Relaxed surfaces of FeYSb2O6 (P-31c)

Miller indices refer to the conventional cell with roughly a = 5.3 Å, c = 13.9 Å. A slab's termination, or an adsorbate's site, needn't be the most stable one. Unless it was free, the lattice is the bulk crystal's, which may come from another functional.

A (0001) slab (4 Fe, 24 O, 8 Sb and 4 Y atoms), relaxed in r2SCAN+U:
40
Lattice="5.3383 0 0 0 9.2463 0 0 0 26.4832" pbc="T T F"
Sb 0 3.082 7.65
Sb 2.669 7.705 7.65
O 4.589 1.513 8.586
O 1.733 3.218 8.586
O 4.354 4.515 8.586
O 1.92 6.136 8.586
O 4.403 7.841 8.586
O 1.685 9.138 8.586
Fe 0 0 9.738
Y 2.669 1.541 9.738
Fe 2.669 4.623 9.738
Y 0 6.164 9.738
O 0.749 1.513 10.89
O 3.605 3.218 10.89
O 0.984 4.515 10.89
O 3.418 6.136 10.89
O 0.936 7.841 10.89
O 3.654 9.138 10.89
Sb 0 3.082 11.827
Sb 2.669 7.705 11.827
Sb 2.669 1.541 14.657
Sb 0 6.164 14.657
O 1.685 0.108 15.593
O 4.403 1.405 15.593
O 1.92 3.11 15.593
O 4.354 4.731 15.593
O 1.733 6.028 15.593
O 4.589 7.733 15.593
Fe 0 0 16.745
Y 0 3.082 16.745
Fe 2.669 4.623 16.745
Y 2.669 7.705 16.745
O 3.654 0.108 17.897
O 0.936 1.405 17.897
O 3.418 3.11 17.897
O 0.984 4.731 17.897
O 3.605 6.028 17.897
O 0.749 7.733 17.897
Sb 2.669 1.541 18.833
Sb 0 6.164 18.833
